Relaxed surfaces of Na3CuSe2 (R-3c)

Miller indices refer to the conventional cell with roughly a = 7.8 Å, c = 16.8 Å. A slab's termination, or an adsorbate's site, needn't be the most stable one. Unless it was free, the lattice is the bulk crystal's, which may come from another functional.

A (11-20) slab (6 Cu, 18 Na and 12 Se atoms), relaxed in r2SCAN+rVV10:
36
Lattice="7.1735 0 0 -1.2657 10.5069 0 0 0 25.9696" pbc="T T F"
Na 2.637 7.88 7.707
Na 0.887 1.19 8.233
Na 5.654 4.063 8.233
Cu 3.598 0.028 9.094
Se 5.354 1.391 9.122
Se 1.187 3.863 9.122
Cu 2.943 5.225 9.094
Se 4.698 6.607 9.053
Se 0.577 9.154 9.053
Na 0.235 6.423 10.172
Na 5.039 9.338 10.172
Na 3.27 2.627 10.819
Na -0.316 2.627 11.352
Na 3.827 6.368 11.864
Na 1.448 9.393 11.864
Cu 0 0 12.985
Se 1.737 1.403 13.017
Se 4.803 3.851 13.017
Cu -0.633 5.253 12.985
Se 1.105 6.656 12.953
Se 4.17 9.104 12.953
Na 4.46 1.114 14.106
Na 2.081 4.139 14.106
Na -0.949 7.88 14.617
Na 2.637 7.88 15.151
Na 0.868 1.169 15.798
Na 5.672 4.084 15.798
Se 4.721 6.644 16.847
Se 0.554 9.116 16.847
Se 5.331 1.353 16.917
Se 1.21 3.9 16.917
Cu 2.965 5.282 16.875
Cu 2.31 10.479 16.875
Na 0.254 6.443 17.736
Na 5.021 9.317 17.736
Na 3.27 2.627 18.262

A (01-12) slab (4 Cu, 12 Na and 8 Se atoms), relaxed in r2SCAN+rVV10:
24
Lattice="7.1735 0 0 0 7.7807 0 0 0 25.3269" pbc="T T F"
Na 4.486 2.145 7.724
Se 6.493 3.897 8.591
Se 3.057 7.713 8.591
Na 5.642 6.579 9.05
Na 1.937 5.107 9.052
Cu 1.307 0.082 9.981
Cu 4.805 3.918 10.051
Na 0.329 2.792 11.132
Na 3.966 1.081 11.179
Se 6.75 0.008 11.417
Se 3.057 3.884 11.439
Na 5.166 5.559 12.664
Na 1.585 6.112 12.663
Se 3.694 0.006 13.888
Se 0.001 3.882 13.91
Na 2.785 2.809 14.148
Na 6.422 1.098 14.195
Cu 5.444 3.809 15.346
Cu 1.946 7.753 15.276
Na 1.109 5.092 16.277
Na 4.814 6.564 16.275
Se 3.694 3.958 16.736
Se 0.258 7.774 16.735
Na 2.265 1.745 17.603

A (11-23) slab (16 Cu, 48 Na and 32 Se atoms), relaxed in r2SCAN+rVV10:
96
Lattice="13.1353 0 0 3.2264 13.9795 0 0 0 27.5947" pbc="T T F"
Se 13.331 8.534 7.584
Cu 2.474 8.331 7.664
Se 11.322 1.688 7.782
Na 11.7 6.116 8.379
Na 13.275 13.248 8.42
Se 4.459 7.745 8.554
Se 2.782 0.15 8.823
Na 2.198 2.907 8.947
Cu 14.322 10.077 8.912
Na 4.293 10.713 8.921
Na 5.413 1.104 9.006
Na 7.196 8.313 8.981
Cu 12.346 3.162 9.055
Na 5.844 5.328 9.063
Na 9.385 3.077 9.216
Se 8.792 5.955 9.204
Na 11.436 10.083 9.213
Se 10.513 12.849 9.28
Na 7.736 12.096 9.35
Na 0.054 0.236 9.459
Na 1.748 7.025 9.827
Se 15.037 11.731 10.248
Se 13.388 4.691 10.32
Cu 9.799 7.475 10.504
Cu 8.11 0.477 10.607
Se 4.621 3.322 10.73
Se 6.344 10.202 10.961
Na 2.992 0.728 11.595
Na 4.653 7.896 11.576
Se 10.811 8.99 11.808
Se 9.005 2.064 11.916
Na 11.854 2.929 12.078
Cu 5.543 4.863 12.074
Na 8.668 5.01 12.059
Na 13.634 9.954 12.078
Na 10.271 11.937 12.105
Na 13.832 13.566 12.24
Na 2.432 4.587 12.26
Na 12.283 6.518 12.344
Na 4.07 11.652 12.283
Cu 7.207 11.791 12.274
Se 0.222 0.508 12.571
Se 1.923 7.482 12.624
Na 6.253 1.911 12.791
Na 8.059 8.772 12.793
Se 6.477 6.379 13.427
Se 8.093 13.417 13.513
Cu 1.217 2.09 13.779
Cu 2.931 9.079 13.816
Se 12.417 11.732 14.082
Se 10.806 4.79 14.168
Na 9.224 2.397 14.802
Na 11.03 9.258 14.803
Se 2.225 3.686 14.971
Se 3.926 10.661 15.023
Na 5.001 4.651 15.25
Na 1.717 6.581 15.335
Cu 13.303 13.358 15.32
Na 3.305 13.497 15.312
Na 6.678 11.582 15.355
Na 3.65 1.215 15.517
Na 8.616 6.159 15.536
Cu 11.741 6.306 15.521
Na 5.429 8.24 15.517
Na 10.239 13.211 15.49
Se 8.279 9.105 15.678
Se 6.473 2.179 15.787
Na 12.63 3.272 16.018
Na 14.292 10.441 15.999
Se 10.94 0.967 16.634
Se 12.663 7.847 16.865
Cu 9.174 10.692 16.988
Cu 7.485 3.694 17.09
Se 3.895 6.478 17.275
Se 5.473 13.417 17.347
Na 2.401 4.144 17.767
Na 4.094 10.933 18.135
Na 12.774 13.052 18.245
Se 9.997 12.299 18.314
Na 5.848 1.086 18.381
Se 8.492 5.214 18.391
Na 7.899 8.092 18.379
Na 11.44 5.841 18.532
Cu 4.937 8.006 18.54
Na 10.088 2.856 18.614
Na 1.95 8.261 18.648
Na 11.871 10.064 18.588
Na 12.991 0.456 18.674
Cu 2.961 1.091 18.683
Se 14.502 11.019 18.772
Se 12.825 3.424 19.041
Na 5.584 5.053 19.216
Na 7.235 11.9 19.175
Se 5.961 9.481 19.813
Cu 1.675 2.838 19.93
Se 3.953 2.634 20.01

A (11-26) slab (10 Cu, 30 Na and 20 Se atoms), relaxed in r2SCAN+rVV10 with the first 26 atoms held:
60
Lattice="10.5829 0 0 4.8625 12.2021 0 0 0 27.5305" pbc="T T F"
Cu 1.716 3.285 11.495
Cu 7.007 3.285 11.495
Na 0.692 0.324 11.647
Na 9.653 4.896 11.986
Na 8.031 8.356 11.986
Se 8.188 11.28 11.951
Se 13.479 11.28 11.951
Se 5.827 2.732 13.308
Se 11.118 2.732 13.308
Na 5.983 5.657 13.274
Na 4.362 9.116 13.274
Na 8.46 1.486 13.613
Cu 7.007 10.727 13.765
Cu 12.299 10.727 13.765
Na 11.275 7.766 13.917
Se 3.325 6.52 14.222
Se 8.617 6.52 14.222
Na 4.791 0.136 14.257
Na 3.169 3.595 14.257
Na 1.121 0.896 15.544
Na 10.082 4.356 15.544
Se 5.827 10.174 15.579
Se 11.118 10.174 15.579
Na 8.46 8.928 15.884
Cu 7.436 5.967 16.036
Cu 12.728 5.967 16.036
Se 8.179 8.553 7.594
Na 9.187 5.942 8.354
Na 11.131 2.618 8.742
Se 5.021 12.154 8.803
Na 7.431 10.95 8.944
Cu 6.832 7.954 9.301
Cu 9.469 8.361 9.418
Na 5.536 5.001 9.456
Se 8.17 3.718 9.632
Na 8.37 0.915 9.718
Se 2.91 3.83 9.682
Na 4.118 9.719 9.712
Se 5.405 7.474 10.986
Se 10.775 7.514 11.031
Na 4.166 1.783 11.192
Na 2.743 6.254 11.228
Na 10.853 10.293 11.319
Na 13.744 11.161 16.212
Na 6.409 2.997 16.302
Na 4.986 7.469 16.338
Se 8.961 1.738 16.499
Se 3.747 1.778 16.544
Se 6.242 5.422 17.848
Na 11.366 8.337 17.812
Na 9.897 11.735 17.818
Se 11.565 5.534 17.898
Cu 10.266 0.891 18.112
Na 3.616 4.251 18.075
Cu 2.32 1.298 18.23
Na 6.584 10.504 18.587
Se 8.993 9.3 18.727
Na 8.604 6.634 18.788
Na 10.548 3.31 19.176
Se 0.974 0.698 19.936

A (0001) slab (8 Cu, 24 Na and 16 Se atoms), relaxed in r2SCAN+rVV10:
48
Lattice="7.7807 0 0 0 13.4765 0 0 0 26.0056" pbc="T T F"
Se 7.762 9.315 7.868
Se 3.773 2.177 7.996
Na 2.124 11.429 8.739
Na 1.101 2.387 8.792
Cu 7.298 11.33 8.787
Na 5.16 4.501 8.859
Na 1.135 6.727 9.037
Na 5.102 9.06 8.974
Na 5.098 13.429 8.981
Se 0.022 13.367 9.611
Se 3.816 6.774 9.685
Cu 0.048 9.23 10.13
Cu 3.779 2.225 10.214
Se 7.705 4.46 10.657
Se 4.019 11.245 10.815
Na 6.632 1.856 11.583
Na 2.765 4.879 11.568
Na 5.987 6.741 11.581
Na 2.839 8.633 11.638
Na 2.199 13.438 11.638
Na 6.751 11.587 11.739
Se 0.027 8.946 12.344
Se 3.855 2.226 12.444
Cu 7.719 4.475 12.92
Cu 3.952 11.248 13.085
Se 0.035 0.02 13.561
Se 3.864 6.777 13.661
Na 4.92 4.136 14.267
Na 5.039 0.39 14.423
Na 1.691 2.285 14.368
Na 1.051 7.09 14.367
Na 5.684 8.982 14.425
Na 1.125 10.844 14.437
Se 7.652 4.478 15.191
Se 3.966 11.263 15.349
Cu 0.111 0.021 15.792
Cu 3.842 6.492 15.875
Se 0.074 8.949 16.321
Se 3.868 2.356 16.395
Na 6.573 2.294 17.024
Na 6.569 6.663 17.032
Na 2.756 8.996 16.968
Na 6.511 11.222 17.146
Cu 4.373 4.392 17.218
Na 2.789 13.336 17.213
Na 1.767 4.294 17.266
Se 0.117 0.069 18.01
Se 3.909 6.408 18.137

A (10-14) slab (6 Cu, 18 Na and 12 Se atoms), relaxed in r2SCAN+rVV10 with the first 16 atoms held:
36
Lattice="7.7807 0 0 0 10.5829 0 0 0 25.503" pbc="T T F"
Na 1.684 0.93 10.971
Cu 0 3.576 10.971
Na 6.096 6.221 10.971
Cu 0 8.867 10.971
Na 2.787 4.6 11.981
Na 4.993 9.891 11.981
Se 3.89 1.966 12.636
Se 3.89 7.257 12.636
Se 0 4.756 12.867
Se 0 10.048 12.867
Na 6.678 2.123 13.522
Na 1.103 7.414 13.522
Na 2.206 0.501 14.532
Cu 3.89 3.147 14.532
Na 5.575 5.792 14.532
Cu 3.89 8.438 14.532
Na 0.73 5.415 8.025
Na 4.849 7.763 8.211
Na 6.748 10.488 8.632
Se 0.068 2.542 8.97
Se 7.606 7.797 9.001
Se 3.69 5.151 9.169
Cu 2.075 3.575 9.3
Se 3.996 10.258 9.295
Na 4.863 2.448 9.802
Na 2.545 7.884 10.164
Na 1.339 4.604 15.199
Na 6.839 9.359 15.759
Se 0.12 1.863 16.329
Se 7.78 6.766 16.252
Se 3.962 9.64 16.401
Se 3.967 4.112 16.607
Cu 2.222 2.615 16.668
Na 5.152 1.469 16.96
Na 2.592 7.287 17.105
Na 6.861 4.407 17.406

A (01-15) slab (8 Cu, 24 Na and 16 Se atoms), relaxed in r2SCAN+rVV10 with the first 20 atoms held:
48
Lattice="7.7807 0 0 3.8903 12.546 0 0 0 28.0839" pbc="T T F"
Na 6.096 6.092 11.663
Se 7.781 3.709 11.916
Na 8.884 11.059 12.313
Cu 3.89 1.448 12.413
Na 2.787 4.382 12.514
Se 3.89 11.733 12.911
Na 5.575 9.349 13.164
Se 3.89 6.966 13.418
Na 6.678 1.771 13.815
Cu 7.781 4.705 13.915
Na 8.884 7.639 14.016
Se 3.89 2.444 14.413
Na 2.206 0.061 14.666
Se 7.781 10.224 14.92
Na 4.993 5.028 15.317
Cu 3.89 7.962 15.417
Na 10.568 10.897 15.518
Se 7.781 5.701 15.915
Na 1.684 3.318 16.168
Se 7.781 0.935 16.421
Na 4.993 8.036 7.3
Se 7.364 6.396 7.475
Cu 5.667 5.701 8.775
Se 3.996 10.075 8.8
Na 8.932 4.835 9.277
Cu 7.503 7.47 9.454
Na 6.723 10.485 9.589
Se 3.83 5.229 9.962
Na 5.333 2.85 10.138
Se 3.901 0.462 10.435
Na 2.86 7.981 10.482
Cu 3.929 10.824 10.866
Na 1.191 1.046 11.073
Se 7.827 8.451 11.459
Na 6.538 8.242 16.515
Na 4.951 1.591 16.861
Cu 7.8 11.244 16.912
Na 2.528 6.325 17.53
Se 3.878 8.91 17.489
Se 3.962 4.014 18.062
Na 5.133 11.495 18.065
Na 6.66 4.635 18.438
Cu 7.562 1.794 18.47
Se 7.75 12.218 18.947
Na 9.687 10.252 18.976
Na 2.313 2.18 19.298
Na 5.131 2.113 20.15
Se 7.699 2.851 20.428

A (02-27) slab (24 Cu, 72 Na and 48 Se atoms), relaxed in r2SCAN+rVV10 with the first 54 atoms held:
144
Lattice="15.5613 0 0 3.8903 19.2955 0 0 0 26.5385" pbc="T T F"
Se 7.781 13.061 11.183
Se 15.561 13.061 11.183
Cu 7.781 18.668 11.316
Cu 15.561 18.668 11.316
Se 3.89 4.98 11.449
Se 11.671 4.98 11.449
Na 6.678 15.754 11.674
Na 14.458 15.754 11.674
Na 9.465 10.746 11.804
Na 17.246 10.746 11.804
Na 6.678 5.738 11.935
Na 14.458 5.738 11.935
Se 3.89 16.512 12.16
Se 11.671 16.512 12.16
Cu 7.781 2.824 12.293
Cu 15.561 2.824 12.293
Se 7.781 8.431 12.426
Se 15.561 8.431 12.426
Na 4.993 19.205 12.65
Na 12.774 19.205 12.65
Na 9.986 14.197 12.781
Na 17.767 14.197 12.781
Na 4.993 9.189 12.912
Na 12.774 9.189 12.912
Se 3.89 0.668 13.136
Se 11.671 0.668 13.136
Cu 3.89 6.275 13.269
Cu 11.671 6.275 13.269
Se 3.89 11.883 13.402
Se 11.671 11.883 13.402
Na 2.787 3.361 13.627
Na 10.568 3.361 13.627
Na 9.465 17.649 13.758
Na 17.246 17.649 13.758
Na 6.678 12.641 13.888
Na 14.458 12.641 13.888
Se 7.781 4.119 14.113
Se 15.561 4.119 14.113
Cu 7.781 9.726 14.246
Cu 15.561 9.726 14.246
Se 7.781 15.334 14.379
Se 15.561 15.334 14.379
Na 8.884 6.812 14.603
Na 16.664 6.812 14.603
Na 6.096 1.804 14.734
Na 13.877 1.804 14.734
Na 4.993 16.092 14.865
Na 12.774 16.092 14.865
Se 3.89 7.57 15.089
Se 11.671 7.57 15.089
Cu 3.89 13.178 15.222
Cu 11.671 13.178 15.222
Se 3.89 18.785 15.355
Se 11.671 18.785 15.355
Na 10.945 11.666 7.328
Na 3.206 11.606 7.376
Se 8.297 10.494 7.541
Se 16.063 10.473 7.548
Se 3.562 3.394 7.956
Cu 1.819 4.859 8.046
Na 13.613 16.033 8.057
Na 5.788 16.075 8.098
Se 11.902 2.858 8.204
Na 14.677 3.125 8.19
Na 6.49 3.52 8.288
Se 3.976 14.066 8.442
Se 11.727 14.108 8.415
Na 12.601 5.534 8.769
Na 10.396 0.716 8.922
Na 2.614 0.881 8.895
Na 4.696 6.117 8.926
Se 15.574 5.848 9.05
Cu 2.087 9.76 8.993
Cu 9.897 9.817 8.992
Se 7.574 5.921 9.223
Na 9.048 14.716 9.212
Na 16.853 14.688 9.223
Na 14.604 8.696 9.383
Cu 8.107 11.775 9.36
Cu 15.874 11.755 9.371
Se 7.801 17.488 9.397
Na 6.915 8.695 9.452
Se 15.577 17.383 9.46
Na 9.608 3.943 9.634
Se 4.005 9.31 10.071
Se 11.792 9.379 10.111
Na 18.235 18.232 10.16
Na 10.493 18.263 10.171
Cu 3.953 15.234 10.336
Cu 11.722 15.262 10.316
Se 7.787 1.578 10.366
Na 1.727 3.764 10.369
Se 15.639 1.462 10.472
Na 5.036 12.12 10.532
Na 12.8 12.153 10.503
Na 9.824 7.171 10.741
Na 2.084 7.193 10.802
Na 12.76 2.378 10.887
Na 5.061 2.432 11.086
Na 10.5 10.118 15.452
Na 13.478 5.358 15.736
Na 2.801 10.172 15.652
Na 5.737 5.38 15.797
Na 2.761 0.397 16.035
Na 10.525 0.43 16.007
Se 15.484 11.089 16.067
Na 13.834 8.787 16.169
Se 7.774 10.972 16.172
Cu 7.73 16.584 16.223
Cu 15.499 16.612 16.203
Se 3.769 3.171 16.428
Na 8.958 13.583 16.368
Na 16.778 13.614 16.379
Se 11.556 3.241 16.467
Na 5.953 8.607 16.905
Na 8.647 3.856 17.086
Se 11.651 14.358 17.141
Se 3.875 14.463 17.079
Cu 7.454 0.775 17.178
Cu 15.249 0.796 17.168
Na 0.957 3.854 17.156
Se 7.987 6.63 17.316
Na 10.403 17.13 17.327
Na 18.159 17.158 17.315
Cu 5.664 2.733 17.547
Cu 13.474 2.79 17.545
Se 15.549 6.702 17.489
Na 10.865 6.433 17.612
Na 12.948 11.669 17.644
Na 5.166 11.834 17.617
Na 2.96 7.017 17.769
Se 7.725 17.738 18.124
Se 15.475 17.779 18.097
Na 9.071 9.03 18.251
Na 16.445 9.425 18.348
Se 3.66 9.693 18.335
Na 13.664 15.771 18.441
Cu 13.743 7.691 18.492
Na 5.839 15.813 18.482
Se 12 9.157 18.582
Se 7.264 2.056 18.998
Se 15.06 2.077 18.99
Na 4.616 0.884 19.211
Na 12.356 0.945 19.162
